Relaxed structures from a DFT study of AlH2(EtCp) adsorbed on Al-terminated RuAl(100)

They can include metastable forms and reference structures, such as a clean host or a free molecule. Learned potentials proposed many of the starting structures, and made any amorphous part.

A slab (Al49C7H11Ru36), relaxed in rev-vdW-DF2 with the first 48 atoms held:
103
Lattice="10.7907 0 0 -4.1503 9.9606 0 0 0 27.5" pbc="T T F"
Al 0 0 6
Al 4.15 0.83 6
Al 8.3 1.66 6
Al 1.66 2.49 6
Al 5.81 3.32 6
Al -0.83 4.15 6
Al 3.32 4.98 6
Al 7.471 5.81 6
Al 0.83 6.64 6
Al 4.98 7.471 6
Al -1.66 8.3 6
Al 2.49 9.131 6
Ru 2.075 0.415 7.496
Ru 6.225 1.245 7.496
Ru -0.415 2.075 7.496
Ru 3.735 2.905 7.496
Ru 7.886 3.735 7.496
Ru 1.245 4.565 7.496
Ru 5.395 5.395 7.496
Ru -1.245 6.225 7.496
Ru 2.905 7.056 7.496
Ru 7.055 7.886 7.496
Ru 0.415 8.716 7.496
Ru 4.565 9.546 7.496
Al 0 0 8.993
Al 4.15 0.83 8.993
Al 8.3 1.66 8.993
Al 1.66 2.49 8.993
Al 5.81 3.32 8.993
Al -0.83 4.15 8.993
Al 3.32 4.98 8.993
Al 7.471 5.81 8.993
Al 0.83 6.64 8.993
Al 4.98 7.471 8.993
Al -1.66 8.3 8.993
Al 2.49 9.131 8.993
Ru 2.075 0.415 10.489
Ru 6.225 1.245 10.489
Ru -0.415 2.075 10.489
Ru 3.735 2.905 10.489
Ru 7.886 3.735 10.489
Ru 1.245 4.565 10.489
Ru 5.395 5.395 10.489
Ru -1.245 6.225 10.489
Ru 2.905 7.056 10.489
Ru 7.055 7.886 10.489
Ru 0.415 8.716 10.489
Ru 4.565 9.546 10.489
Al 10.786 0.007 11.981
Al 4.117 0.863 12.002
Al 8.32 1.653 11.967
Al 1.679 2.496 12.017
Al 5.776 3.329 11.978
Al -0.805 4.144 11.965
Al 3.32 4.959 12.016
Al 7.461 5.812 11.955
Al 0.843 6.619 11.965
Al 4.974 7.474 11.974
Al -1.666 8.311 11.96
Al 2.507 9.116 11.973
Ru 6.215 1.227 13.428
Ru 2.079 0.425 13.535
Ru 7.911 3.74 13.478
Ru 1.262 4.553 13.546
Ru 5.387 5.396 13.519
Ru -1.25 6.223 13.498
Ru 2.9 7.088 13.537
Ru 7.057 7.883 13.502
Ru 0.43 8.709 13.457
Ru -0.428 2.072 13.556
Ru 4.537 9.553 13.55
Ru 3.734 2.898 13.779
Al 8.234 1.663 14.819
Al 5.922 3.292 14.758
Al -0.816 4.163 14.794
Al 7.462 5.805 14.768
Al 0.821 6.652 14.768
Al 4.982 7.48 14.795
Al -1.638 8.309 14.757
Al 6.636 9.945 14.791
Al 3.297 5.118 14.924
Al 4.198 0.689 14.963
Al 1.571 2.45 14.954
Al 2.447 9.168 15.014
Al 3.698 3.012 16.417
H 2.038 2.544 16.715
H 3.367 4.718 16.667
C 1.988 9.843 16.925
C 4.726 0.584 16.956
H 6.346 4.963 17.244
C 7.051 0.979 17.346
H 8.129 0.829 17.501
H -0.172 9.938 17.493
C 4.935 1.971 17.635
H 2.062 8.989 17.63
C 6.418 2.127 17.733
H 8.141 3.341 18.101
C 6.412 4.641 18.298
C 7.09 3.278 18.433
H 4.488 2.072 18.649
H 5.385 4.622 18.693
H 6.972 5.412 18.848
H 7.132 3.026 19.511

A slab (Al49C7H11Ru36), relaxed in rev-vdW-DF2 with the first 48 atoms held:
103
Lattice="10.7907 0 0 -4.1503 9.9606 0 0 0 27.5" pbc="T T F"
Al 0 0 6
Al 4.15 0.83 6
Al 8.3 1.66 6
Al 1.66 2.49 6
Al 5.81 3.32 6
Al -0.83 4.15 6
Al 3.32 4.98 6
Al 7.471 5.81 6
Al 0.83 6.64 6
Al 4.98 7.471 6
Al -1.66 8.3 6
Al 2.49 9.131 6
Ru 2.075 0.415 7.496
Ru 6.225 1.245 7.496
Ru -0.415 2.075 7.496
Ru 3.735 2.905 7.496
Ru 7.886 3.735 7.496
Ru 1.245 4.565 7.496
Ru 5.395 5.395 7.496
Ru -1.245 6.225 7.496
Ru 2.905 7.056 7.496
Ru 7.055 7.886 7.496
Ru 0.415 8.716 7.496
Ru 4.565 9.546 7.496
Al 0 0 8.993
Al 4.15 0.83 8.993
Al 8.3 1.66 8.993
Al 1.66 2.49 8.993
Al 5.81 3.32 8.993
Al -0.83 4.15 8.993
Al 3.32 4.98 8.993
Al 7.471 5.81 8.993
Al 0.83 6.64 8.993
Al 4.98 7.471 8.993
Al -1.66 8.3 8.993
Al 2.49 9.131 8.993
Ru 2.075 0.415 10.489
Ru 6.225 1.245 10.489
Ru -0.415 2.075 10.489
Ru 3.735 2.905 10.489
Ru 7.886 3.735 10.489
Ru 1.245 4.565 10.489
Ru 5.395 5.395 10.489
Ru -1.245 6.225 10.489
Ru 2.905 7.056 10.489
Ru 7.055 7.886 10.489
Ru 0.415 8.716 10.489
Ru 4.565 9.546 10.489
Al 0.03 0.014 11.995
Al 4.121 0.823 12.01
Al 8.316 1.663 11.959
Al 1.665 2.46 12.01
Al 5.802 3.316 11.959
Al -0.828 4.139 11.962
Al 3.319 4.971 11.96
Al 7.475 5.808 11.951
Al 0.827 6.655 11.961
Al 4.978 7.473 11.951
Al -1.658 8.333 11.997
Al 2.475 9.127 11.961
Ru 6.247 1.249 13.497
Ru -0.396 2.068 13.544
Ru 3.723 2.887 13.527
Ru 7.884 3.734 13.511
Ru 1.242 4.585 13.498
Ru 5.396 5.397 13.489
Ru -1.245 6.218 13.503
Ru 2.906 7.053 13.513
Ru 7.061 7.888 13.487
Ru 0.398 8.728 13.544
Ru 4.554 9.541 13.496
Ru 2.082 0.418 13.926
Al 8.31 1.664 14.773
Al 5.798 3.328 14.768
Al -0.836 4.151 14.778
Al 3.333 4.971 14.769
Al 7.459 5.812 14.754
Al 0.83 6.65 14.779
Al 4.989 7.464 14.758
Al 2.489 9.123 14.775
Al 6.525 9.908 14.848
Al 4.34 0.869 14.926
Al 1.626 2.675 14.927
Al -1.663 8.174 14.875
Al 2.28 0.704 16.432
H 3.996 0.924 16.676
H 1.806 2.371 16.681
H 7.853 6.621 17.447
H 8.405 0.231 17.471
H 5.615 8.098 17.637
C -2.975 7.687 17.675
H -0.412 1.794 17.8
C 6.629 8.471 17.781
H -0.836 8.174 18.037
C -1.876 8.49 17.96
C -3.823 9.773 18.152
C -2.368 9.835 18.237
C 8.713 0.587 18.469
C 10.196 0.949 18.492
H 8.092 1.46 18.718
H 2.291 0.547 18.936
H 4.333 9.748 19.19
H -0.322 1.334 19.491

A slab (Al49C7H11Ru36), relaxed in rev-vdW-DF2 with the first 48 atoms held:
103
Lattice="10.7907 0 0 -4.1503 9.9606 0 0 0 27.5" pbc="T T F"
Al 0 0 6
Al 4.15 0.83 6
Al 8.3 1.66 6
Al 1.66 2.49 6
Al 5.81 3.32 6
Al -0.83 4.15 6
Al 3.32 4.98 6
Al 7.471 5.81 6
Al 0.83 6.64 6
Al 4.98 7.471 6
Al -1.66 8.3 6
Al 2.49 9.131 6
Ru 2.075 0.415 7.496
Ru 6.225 1.245 7.496
Ru -0.415 2.075 7.496
Ru 3.735 2.905 7.496
Ru 7.886 3.735 7.496
Ru 1.245 4.565 7.496
Ru 5.395 5.395 7.496
Ru -1.245 6.225 7.496
Ru 2.905 7.056 7.496
Ru 7.055 7.886 7.496
Ru 0.415 8.716 7.496
Ru 4.565 9.546 7.496
Al 0 0 8.993
Al 4.15 0.83 8.993
Al 8.3 1.66 8.993
Al 1.66 2.49 8.993
Al 5.81 3.32 8.993
Al -0.83 4.15 8.993
Al 3.32 4.98 8.993
Al 7.471 5.81 8.993
Al 0.83 6.64 8.993
Al 4.98 7.471 8.993
Al -1.66 8.3 8.993
Al 2.49 9.131 8.993
Ru 2.075 0.415 10.489
Ru 6.225 1.245 10.489
Ru -0.415 2.075 10.489
Ru 3.735 2.905 10.489
Ru 7.886 3.735 10.489
Ru 1.245 4.565 10.489
Ru 5.395 5.395 10.489
Ru -1.245 6.225 10.489
Ru 2.905 7.056 10.489
Ru 7.055 7.886 10.489
Ru 0.415 8.716 10.489
Ru 4.565 9.546 10.489
Al 3.316 4.984 11.947
Al 4.977 7.473 11.95
Al 0.012 0.003 11.957
Al 4.16 0.798 12.007
Al 8.289 1.659 11.962
Al 1.66 2.479 11.957
Al 5.816 3.311 11.961
Al -0.833 4.162 11.964
Al 7.483 5.812 11.964
Al 0.812 6.667 11.997
Al -1.628 8.302 12.01
Al 2.46 9.136 11.994
Ru 2.094 0.401 13.521
Ru 6.213 1.236 13.545
Ru -0.422 2.079 13.506
Ru 3.733 2.922 13.488
Ru 7.887 3.734 13.507
Ru 1.242 4.554 13.504
Ru 5.397 5.397 13.504
Ru 2.895 7.058 13.483
Ru 7.041 7.882 13.5
Ru 4.579 9.553 13.502
Ru -1.237 6.242 13.552
Ru 0.414 8.715 13.923
Al 3.326 4.989 14.745
Al 0.017 0.013 14.77
Al 8.295 1.665 14.781
Al 1.654 2.474 14.763
Al 5.813 3.328 14.775
Al -0.835 4.154 14.784
Al 7.471 5.803 14.781
Al 4.969 7.464 14.753
Al 2.619 9.132 14.847
Al 4.105 1.013 14.917
Al 0.877 6.523 14.876
Al -1.837 8.267 14.934
Al 0.149 8.918 16.434
H 4.028 0.667 16.657
H -1.52 8.462 16.689
H 2.275 5.412 17.411
H 6.109 1.501 17.51
C 2.072 6.457 17.646
H 4.11 7.383 17.577
C 3.037 7.497 17.742
H 8.176 0.104 17.911
C 0.82 6.98 17.973
H -0.116 6.43 18.059
C 2.414 8.682 18.135
C 0.989 8.401 18.253
C 6.451 1.262 18.528
C 3.13 9.94 18.547
H 7.048 2.11 18.893
H 0.332 8.943 18.94
H 5.56 1.181 19.17
H 3.518 9.782 19.57

A slab (Al49C7H11Ru36), relaxed in rev-vdW-DF2 with the first 48 atoms held:
103
Lattice="10.7907 0 0 -4.1503 9.9606 0 0 0 27.5" pbc="T T F"
Al 0 0 6
Al 4.15 0.83 6
Al 8.3 1.66 6
Al 1.66 2.49 6
Al 5.81 3.32 6
Al -0.83 4.15 6
Al 3.32 4.98 6
Al 7.471 5.81 6
Al 0.83 6.64 6
Al 4.98 7.471 6
Al -1.66 8.3 6
Al 2.49 9.131 6
Ru 2.075 0.415 7.496
Ru 6.225 1.245 7.496
Ru -0.415 2.075 7.496
Ru 3.735 2.905 7.496
Ru 7.886 3.735 7.496
Ru 1.245 4.565 7.496
Ru 5.395 5.395 7.496
Ru -1.245 6.225 7.496
Ru 2.905 7.056 7.496
Ru 7.055 7.886 7.496
Ru 0.415 8.716 7.496
Ru 4.565 9.546 7.496
Al 0 0 8.993
Al 4.15 0.83 8.993
Al 8.3 1.66 8.993
Al 1.66 2.49 8.993
Al 5.81 3.32 8.993
Al -0.83 4.15 8.993
Al 3.32 4.98 8.993
Al 7.471 5.81 8.993
Al 0.83 6.64 8.993
Al 4.98 7.471 8.993
Al -1.66 8.3 8.993
Al 2.49 9.131 8.993
Ru 2.075 0.415 10.489
Ru 6.225 1.245 10.489
Ru -0.415 2.075 10.489
Ru 3.735 2.905 10.489
Ru 7.886 3.735 10.489
Ru 1.245 4.565 10.489
Ru 5.395 5.395 10.489
Ru -1.245 6.225 10.489
Ru 2.905 7.056 10.489
Ru 7.055 7.886 10.489
Ru 0.415 8.716 10.489
Ru 4.565 9.546 10.489
Al -0.005 0.03 12.01
Al 4.136 0.827 11.961
Al 8.33 1.667 12.01
Al 1.631 2.476 11.996
Al 5.824 3.323 11.961
Al -0.832 4.118 11.996
Al 3.323 4.977 11.951
Al 7.474 5.794 11.96
Al 0.826 6.643 11.951
Al 4.982 7.48 11.959
Al -1.662 8.313 11.961
Al 2.498 9.136 11.96
Ru 2.057 0.423 13.543
Ru 6.207 1.241 13.499
Ru 3.745 2.909 13.5
Ru 7.901 3.721 13.544
Ru 1.242 4.562 13.486
Ru 5.396 5.397 13.512
Ru -1.245 6.234 13.501
Ru 2.905 7.054 13.488
Ru 7.059 7.864 13.496
Ru 0.417 8.717 13.513
Ru 4.577 9.564 13.528
Ru -0.417 2.071 13.926
Al 4.142 0.827 14.776
Al 5.81 3.326 14.779
Al 3.313 4.99 14.754
Al 7.471 5.8 14.779
Al 0.842 6.637 14.755
Al 4.968 7.479 14.768
Al -1.654 8.302 14.777
Al 2.504 9.122 14.77
Al 8.117 1.622 14.93
Al 1.777 2.543 14.859
Al -0.828 4.276 14.862
Al 6.676 9.772 14.924
Al -0.603 1.78 16.431
H 10.64 0.105 16.672
H 8.473 1.574 16.686
H 2.79 4.24 17.522
H 0.565 5.769 17.502
C 1.772 3.89 17.709
C 0.6 4.699 17.708
H 3.345 1.653 17.842
H 1.994 0.512 17.916
C -0.492 3.904 18.041
C 1.434 2.58 18.055
C -0.012 2.543 18.242
H -1.522 4.232 18.176
C 2.381 1.453 18.344
H -0.495 1.846 18.934
C 2.62 1.266 19.85
H 3.325 0.442 20.033
H 3.035 2.181 20.296
H 1.681 1.032 20.372

A slab (Al49C7H11Ru36), relaxed in rev-vdW-DF2 with the first 48 atoms held:
103
Lattice="10.7907 0 0 -4.1503 9.9606 0 0 0 27.5" pbc="T T F"
Al 0 0 6
Al 4.15 0.83 6
Al 8.3 1.66 6
Al 1.66 2.49 6
Al 5.81 3.32 6
Al -0.83 4.15 6
Al 3.32 4.98 6
Al 7.471 5.81 6
Al 0.83 6.64 6
Al 4.98 7.471 6
Al -1.66 8.3 6
Al 2.49 9.131 6
Ru 2.075 0.415 7.496
Ru 6.225 1.245 7.496
Ru -0.415 2.075 7.496
Ru 3.735 2.905 7.496
Ru 7.886 3.735 7.496
Ru 1.245 4.565 7.496
Ru 5.395 5.395 7.496
Ru -1.245 6.225 7.496
Ru 2.905 7.056 7.496
Ru 7.055 7.886 7.496
Ru 0.415 8.716 7.496
Ru 4.565 9.546 7.496
Al 0 0 8.993
Al 4.15 0.83 8.993
Al 8.3 1.66 8.993
Al 1.66 2.49 8.993
Al 5.81 3.32 8.993
Al -0.83 4.15 8.993
Al 3.32 4.98 8.993
Al 7.471 5.81 8.993
Al 0.83 6.64 8.993
Al 4.98 7.471 8.993
Al -1.66 8.3 8.993
Al 2.49 9.131 8.993
Ru 2.075 0.415 10.489
Ru 6.225 1.245 10.489
Ru -0.415 2.075 10.489
Ru 3.735 2.905 10.489
Ru 7.886 3.735 10.489
Ru 1.245 4.565 10.489
Ru 5.395 5.395 10.489
Ru -1.245 6.225 10.489
Ru 2.905 7.056 10.489
Ru 7.055 7.886 10.489
Ru 0.415 8.716 10.489
Ru 4.565 9.546 10.489
Al -0.002 0.016 11.959
Al 4.147 0.834 11.952
Al 8.303 1.693 11.996
Al 1.648 2.487 11.962
Al 5.84 3.334 11.996
Al -0.859 4.142 12.01
Al 3.336 4.983 11.961
Al 7.475 5.78 12.01
Al 0.822 6.636 11.959
Al 4.983 7.456 11.96
Al -1.661 8.291 11.959
Al 2.494 9.129 11.951
Ru 2.076 0.413 13.512
Ru 6.228 1.25 13.488
Ru -0.429 2.089 13.547
Ru 3.729 2.902 13.504
Ru 1.267 4.57 13.497
Ru 5.414 5.385 13.543
Ru -1.257 6.208 13.526
Ru 2.904 7.054 13.511
Ru 7.052 7.906 13.496
Ru 0.417 8.717 13.489
Ru 4.566 9.535 13.496
Ru 7.889 3.741 13.929
Al 0.001 0.008 14.771
Al 4.157 0.82 14.756
Al 1.663 2.484 14.778
Al 3.33 4.985 14.78
Al 0.817 6.649 14.768
Al 4.974 7.468 14.775
Al -1.647 8.291 14.769
Al 2.481 9.134 14.756
Al 8.297 1.531 14.858
Al 5.698 3.269 14.868
Al -0.643 4.192 14.926
Al 7.434 5.999 14.927
Al 8.083 4.036 16.435
H -0.987 4.259 16.674
H 7.613 5.7 16.68
H 5.539 9.582 17.431
H 4.927 1.325 17.475
H 3.089 9.92 17.593
C 5.903 1.755 17.699
H -0.531 2.08 17.713
C 7.132 1.032 17.754
C 6.149 3.087 18.009
C 8.162 1.9 18.123
H 5.412 3.882 18.115
C 7.58 3.231 18.252
C 9.906 0.067 18.418
C 9.594 1.562 18.43
H -3.974 9.847 18.64
H 7.985 3.974 18.946
H 5.153 9.485 19.162
H 9.85 1.987 19.417
